Relaxed surfaces of GeFe3Co4 (P4/mmm)

Miller indices refer to the conventional cell with roughly a = 4.0 Å, c = 5.7 Å. A slab's termination, or an adsorbate's site, needn't be the most stable one. Unless it was free, the lattice is the bulk crystal's, which may come from another functional.

A (001) slab (8 Co, 6 Fe and 2 Ge atoms, net moment 30.1 μB), relaxed in RPBE with the first 8 atoms held:
16
Lattice="4.0805 0 0 0 4.0805 0 0 0 24.2421" pbc="T T F"
Co 2.04 0 5.912
Co 0 2.04 5.912
Fe 0 0 7.188
Fe 2.04 2.04 7.177
Co 2.04 0 8.673
Co 0 2.04 8.673
Ge 0 0 10.138
Fe 2.04 2.04 10.138
Co 2.04 0 11.615
Co 0 2.04 11.615
Fe 0 0 13.035
Fe 2.04 2.04 13.026
Co 2.04 0 14.46
Co 0 2.04 14.46
Fe 2.04 2.04 15.835
Ge 0 0 15.987

A (001) slab (8 Co, 6 Fe and 2 Ge atoms, net moment 30.1 μB), relaxed in RPBE with the first 8 atoms held:
16
Lattice="4.0805 0 0 0 4.0805 0 0 0 24.2421" pbc="T T F"
Ge 0 0 5.756
Fe 2.04 2.04 5.908
Co 2.04 0 7.284
Co 0 2.04 7.284
Fe 0 0 8.712
Fe 2.04 2.04 8.712
Co 2.04 0 10.138
Co 0 2.04 10.138
Ge 0 0 11.621
Fe 2.04 2.04 11.62
Co 2.04 0 13.032
Co 0 2.04 13.032
Fe 0 0 14.533
Fe 2.04 2.04 14.543
Co 2.04 0 15.801
Co 0 2.04 15.801

A (001) slab with N added as an adsorbate (32 Co, 24 Fe, 8 Ge and 1 N atoms, net moment 120.3 μB), relaxed in RPBE with the first 32 atoms held:
65
Lattice="8.1611 0 0 0 8.1611 0 0 0 24.2421" pbc="T T F"
Ge 0 0 5.756
Ge 4.081 0 5.756
Ge 0 4.081 5.756
Ge 4.081 4.081 5.756
Fe 2.04 2.04 5.908
Fe 6.121 2.04 5.908
Fe 2.04 6.121 5.908
Fe 6.121 6.121 5.908
Co 2.04 0 7.284
Co 6.121 0 7.284
Co 0 2.04 7.284
Co 4.081 2.04 7.284
Co 2.04 4.081 7.284
Co 6.121 4.081 7.284
Co 0 6.121 7.284
Co 4.081 6.121 7.284
Fe 0 0 8.712
Fe 4.081 0 8.712
Fe 2.04 2.04 8.712
Fe 6.121 2.04 8.712
Fe 0 4.081 8.712
Fe 4.081 4.081 8.712
Fe 2.04 6.121 8.712
Fe 6.121 6.121 8.712
Co 2.04 0 10.138
Co 6.121 0 10.138
Co 0 2.04 10.138
Co 4.081 2.04 10.138
Co 2.04 4.081 10.138
Co 6.121 4.081 10.138
Co 0 6.121 10.138
Co 4.081 6.121 10.138
Ge 0 0 11.604
Ge 4.08 0 11.61
Fe 2.045 2.045 11.61
Fe 6.116 2.045 11.61
Ge 0 4.08 11.61
Ge 4.08 4.08 11.625
Fe 2.045 6.116 11.61
Fe 6.116 6.116 11.61
Co 2.061 0 13.035
Co 6.1 0 13.035
Co 4.08 2.038 13.043
Co 0 2.061 13.035
Co 2.038 4.08 13.043
Co 6.122 4.08 13.043
Co 0 6.1 13.035
Co 4.08 6.122 13.043
Fe 0 0 14.347
Fe 2.061 2.061 14.531
Fe 6.099 2.061 14.53
Fe 2.061 6.099 14.53
Fe 6.099 6.099 14.53
Fe 4.08 0 14.567
Fe 0 4.08 14.567
Fe 4.08 4.08 14.581
Co 1.915 -0.001 15.823
Co 6.245 -0.001 15.823
Co -0.001 1.915 15.823
Co 4.08 2.003 15.823
Co 2.003 4.08 15.823
Co 6.157 4.08 15.823
Co -0.001 6.245 15.823
Co 4.08 6.157 15.823
N -0.001 -0.001 16.322

A (001) slab (32 Co, 24 Fe and 8 Ge atoms, net moment 120.4 μB), relaxed in RPBE with the first 32 atoms held:
64
Lattice="8.1611 0 0 0 8.1611 0 0 0 24.2421" pbc="T T F"
Ge 0 0 5.756
Ge 4.081 0 5.756
Ge 0 4.081 5.756
Ge 4.081 4.081 5.756
Fe 2.04 2.04 5.908
Fe 6.121 2.04 5.908
Fe 2.04 6.121 5.908
Fe 6.121 6.121 5.908
Co 2.04 0 7.284
Co 6.121 0 7.284
Co 0 2.04 7.284
Co 4.081 2.04 7.284
Co 2.04 4.081 7.284
Co 6.121 4.081 7.284
Co 0 6.121 7.284
Co 4.081 6.121 7.284
Fe 0 0 8.712
Fe 4.081 0 8.712
Fe 2.04 2.04 8.712
Fe 6.121 2.04 8.712
Fe 0 4.081 8.712
Fe 4.081 4.081 8.712
Fe 2.04 6.121 8.712
Fe 6.121 6.121 8.712
Co 2.04 0 10.138
Co 6.121 0 10.138
Co 0 2.04 10.138
Co 4.081 2.04 10.138
Co 2.04 4.081 10.138
Co 6.121 4.081 10.138
Co 0 6.121 10.138
Co 4.081 6.121 10.138
Ge 0 0 11.616
Ge 4.08 0 11.616
Fe 2.04 2.04 11.62
Fe 6.121 2.04 11.62
Ge 0 4.081 11.616
Ge 4.08 4.081 11.615
Fe 2.04 6.121 11.62
Fe 6.121 6.121 11.62
Co 2.041 0 13.027
Co 6.119 0 13.027
Co 0 2.042 13.027
Co 4.08 2.038 13.026
Co 2.038 4.081 13.026
Co 6.123 4.081 13.026
Co 0 6.12 13.027
Co 4.08 6.123 13.026
Fe 0 0 14.525
Fe 4.08 0 14.532
Fe 2.04 2.04 14.537
Fe 6.121 2.04 14.537
Fe 0 4.081 14.532
Fe 4.08 4.081 14.52
Fe 2.04 6.121 14.537
Fe 6.121 6.121 14.537
Co 2.038 0.001 15.795
Co 6.122 0.001 15.795
Co -0.001 2.039 15.795
Co 4.08 2.045 15.793
Co 2.044 4.081 15.793
Co 6.116 4.081 15.793
Co -0.001 6.123 15.795
Co 4.08 6.117 15.793
